Relaxed surfaces of Zr5Sn3In12 (I4/m)

Miller indices refer to the conventional cell with roughly a = 9.4 Å, c = 9.9 Å. A slab's termination, or an adsorbate's site, needn't be the most stable one. Unless it was free, the lattice is the bulk crystal's, which may come from another functional.

A (132) slab (60 In, 15 Sn and 25 Zr atoms), relaxed in r2SCAN:
100
Lattice="8.35 0 0 -3.1735 20.851 0 0 0 25.3736" pbc="T T F"
In 0.432 3.98 7.181
In 4.881 8.033 7.167
In 0.777 12.304 7.203
Sn 5.348 16.251 7.178
In 1.253 20.592 7.195
Sn 1.22 0.815 7.445
In 3.5 2.928 7.409
In 5.671 4.945 7.419
In -0.42 7.105 7.395
In 1.7 9.148 7.365
Sn 3.911 11.325 7.435
In 6.114 13.269 7.43
In 0.013 15.424 7.376
In 2.067 17.495 7.499
In 4.313 19.554 7.519
Zr 2.659 6.005 7.615
Zr 6.651 1.839 7.722
Zr -1.335 10.171 7.725
Zr 3.069 14.342 7.721
Zr -1.029 18.45 7.659
In 4.587 1.679 10.018
In 3.741 4.758 10.03
In 0.665 5.868 10.016
In 2.874 7.994 9.963
In -0.73 20.475 10.044
In 7.788 0.556 10.124
Zr 1.486 2.754 10.149
Sn 6.808 3.816 10.077
Zr 5.898 6.938 10.125
Sn -0.171 8.93 10.074
In 4.988 10.063 10.062
Zr 1.877 11.163 10.062
In -1.143 12.177 10.083
In 4.243 13.124 10.099
Sn 1.038 14.257 10.091
Zr -2.044 15.352 10.12
In 3.265 16.364 10.079
In 0.225 17.336 10.076
In 5.408 18.392 10.103
Zr 2.318 19.477 10.129
In 5.697 0.629 12.638
Zr 4.749 3.761 12.631
Sn 3.857 6.862 12.641
In 2.998 10.04 12.641
Sn 2.588 1.665 12.687
In 7.829 2.701 12.735
In 1.666 4.806 12.681
In 6.992 5.86 12.698
Zr 0.833 7.951 12.662
In 6.081 8.997 12.686
In -0.114 11.057 12.68
Zr 5.176 12.09 12.687
In 2.117 13.123 12.693
In -0.995 14.14 12.732
In 4.272 15.184 12.688
Zr 1.169 16.229 12.712
Sn -1.854 17.319 12.733
In 3.361 18.321 12.675
In 0.337 19.375 12.692
Zr -2.746 20.42 12.743
Zr 3.69 0.576 15.224
In 5.739 2.774 15.25
Zr -0.315 4.704 15.245
Zr 4.455 17.243 15.248
In 2.732 3.705 15.33
In 4.945 5.788 15.271
In 1.778 6.845 15.298
In 7.088 7.817 15.294
Zr 4.047 8.828 15.253
Sn 0.965 9.924 15.283
In 6.11 11.056 15.274
In 3.145 12.004 15.29
Zr 0.126 13.017 15.312
In 5.365 14.118 15.312
Sn 2.174 15.25 15.299
In -1.738 19.423 15.344
Sn 3.545 20.365 15.296
In 0.59 1.651 15.356
In -0.871 16.186 15.411
In 1.338 18.313 15.358
Zr 3.338 14.01 17.649
Zr 6.875 1.49 17.652
Zr 3.032 5.731 17.715
Zr -1.066 9.839 17.653
Zr -0.657 18.175 17.759
Sn 3.956 2.515 17.928
In 6.04 4.626 17.855
In -0.064 6.686 17.875
In 4.239 10.911 17.944
Sn -1.908 12.855 17.939
In 1.677 0.401 17.965
In 1.99 8.757 17.998
In 0.303 15.033 18.008
In 2.422 17.076 17.979
In 4.681 19.236 17.954
In 0.75 3.588 18.178
Sn 5.005 7.93 18.195
In 1.226 11.876 18.171
In 5.472 16.148 18.207
In 1.571 20.2 18.193

A (001) slab (36 In, 9 Sn and 15 Zr atoms), relaxed in r2SCAN with the first 20 atoms held:
60
Lattice="9.5569 0 0 0 9.5569 0 0 0 27.2788" pbc="T T F"
Sn 0 0 12.405
Zr 6.679 0.909 12.405
In 3.793 1.951 12.405
Zr 0.909 2.878 12.405
In 7.606 3.793 12.405
Zr 4.778 4.778 12.405
In 1.951 5.764 12.405
Zr 8.648 6.679 12.405
In 5.764 7.606 12.405
Zr 2.878 8.648 12.405
In 5.75 2.883 14.84
In 2.883 3.807 14.84
In 6.674 5.75 14.84
In 3.807 6.674 14.84
Sn 4.778 0 14.857
In 1.895 0.972 14.874
In 8.585 1.895 14.874
Sn 0 4.778 14.857
In 0.972 7.662 14.874
In 7.662 8.585 14.874
In 6.704 0.928 7.08
In 0.928 2.853 7.08
Sn 4.778 4.778 7.054
In 8.629 6.704 7.08
In 2.853 8.629 7.08
Zr 0 0 7.565
Zr 3.868 1.99 7.615
Zr 7.567 3.868 7.615
Zr 1.99 5.689 7.615
Zr 5.689 7.567 7.615
In 1.889 0.984 9.844
In 8.573 1.889 9.844
In 0.984 7.668 9.844
In 7.668 8.573 9.844
Sn 4.778 0 9.901
In 5.747 2.879 9.926
In 2.879 3.81 9.926
Sn 0 4.778 9.901
In 6.678 5.747 9.926
In 3.81 6.678 9.926
Zr 0 0 17.265
Zr 3.874 1.918 17.256
Zr 7.639 3.874 17.256
Zr 1.918 5.682 17.256
Zr 5.682 7.639 17.256
In 6.724 0.979 17.472
In 0.979 2.833 17.472
Sn 4.778 4.778 17.537
In 8.578 6.724 17.472
In 2.833 8.578 17.472
Sn 4.778 0 19.785
Sn 0 4.778 19.785
In 1.897 0.975 19.853
In 8.582 1.897 19.853
In 0.975 7.659 19.853
In 7.659 8.582 19.853
In 5.783 2.894 19.998
In 2.894 3.774 19.998
In 6.663 5.783 19.998
In 3.774 6.663 19.998

A (101) slab (24 In, 6 Sn and 10 Zr atoms), relaxed in r2SCAN with the first 14 atoms held:
40
Lattice="8.35 0 0 2.8809 7.8373 0 0 0 28.3203" pbc="T T F"
In 5.68 1.652 11.921
Zr 6.596 6.921 12.297
In 4.567 4.372 12.582
Sn 2.588 1.806 12.948
In 3.49 7.077 13.314
Zr 9.811 4.529 13.599
In 7.847 1.96 13.975
In 8.756 7.312 14.345
Sn 6.763 4.72 14.659
Zr 4.755 2.21 15.009
In 5.659 7.465 15.367
In 3.643 4.921 15.665
In 1.666 2.348 16.029
Zr 10.938 7.633 16.37
In 2.839 3.292 7.606
Sn 1.064 0.751 7.687
In 8.302 3.643 8.419
Zr 10.583 6.276 8.448
In 6.453 1.209 8.532
In 7.541 6.37 9.018
Zr 5.399 3.838 9.553
In 3.523 1.327 9.844
In 4.683 6.671 9.961
In 2.354 4.024 10.589
Zr 8.778 1.377 10.929
Sn 9.644 6.77 11.247
In 7.68 4.16 11.476
In 9.009 5.081 16.784
In 6.844 2.454 17.164
In 7.875 7.752 17.367
Zr 5.896 5.254 17.649
Sn 3.854 2.706 18.16
In 4.538 7.836 18.672
Zr 9.11 2.88 18.968
In 2.792 5.333 19.031
In 7.133 0.418 19.554
Sn 7.98 5.359 20.051
Zr 4.148 0.306 20.177
In 5.889 3.028 20.425
In 5.123 5.92 21.007

A (121) slab (36 In, 9 Sn and 15 Zr atoms), relaxed in r2SCAN with the first 22 atoms held:
60
Lattice="8.35 0 0 -0.2927 13.692 0 0 0 26.5855" pbc="T T F"
In 4.966 11.381 11.249
Sn 8.057 10.357 11.418
In 2.799 9.332 11.587
Zr 5.89 8.302 11.853
In 0.63 7.284 12.006
In 3.643 6.239 12.181
Sn 6.763 5.237 12.398
Zr 1.461 4.179 12.604
In 4.567 3.165 12.776
In 7.651 2.137 13.026
In 2.398 1.117 13.194
Zr 5.469 0.117 13.377
In -0.102 12.808 13.56
In 2.995 11.789 13.729
In 6.078 10.761 13.979
Zr 0.834 9.747 14.151
Sn 3.882 8.689 14.357
In 7.003 7.686 14.573
In 1.666 6.642 14.749
Zr 4.755 5.624 14.902
In 7.847 4.594 15.167
Sn 2.588 3.569 15.336
Sn 5.886 2.821 7.3
In 0.488 2.36 7.445
In 6.433 0.089 7.914
In 0.825 12.889 7.99
Zr 3.339 1.327 8.092
Sn 3.862 12.048 8.458
In 4.774 8.874 8.783
In 1.645 9.905 8.76
Zr 6.968 10.99 8.861
In 7.851 7.933 9.211
In 0.336 4.94 9.509
In 5.586 5.886 9.604
Zr 2.605 6.944 9.586
In 3.406 3.919 9.769
Zr 6.638 2.804 10.282
Sn 1.305 1.83 10.42
In 4.475 0.724 10.675
In 7.197 13.452 10.763
Zr 1.878 12.394 11.037
In 5.692 2.549 15.529
Zr 0.394 1.514 15.769
In 3.465 0.489 15.999
In 6.15 13.185 16.058
Sn 0.954 12.128 16.222
Zr 3.995 11.078 16.497
In 7.211 10.051 17.006
In 5.053 8.061 17.132
Zr 8.063 6.985 17.171
In 1.995 8.935 17.313
In 2.783 5.955 17.571
Zr 3.738 2.944 17.902
In 0.635 3.97 17.962
In 5.874 5.099 17.966
Sn 6.656 1.86 18.329
Zr 7.433 12.689 18.579
In 1.642 0.977 18.702
In 4.35 13.351 18.681
In 1.833 11.503 18.98
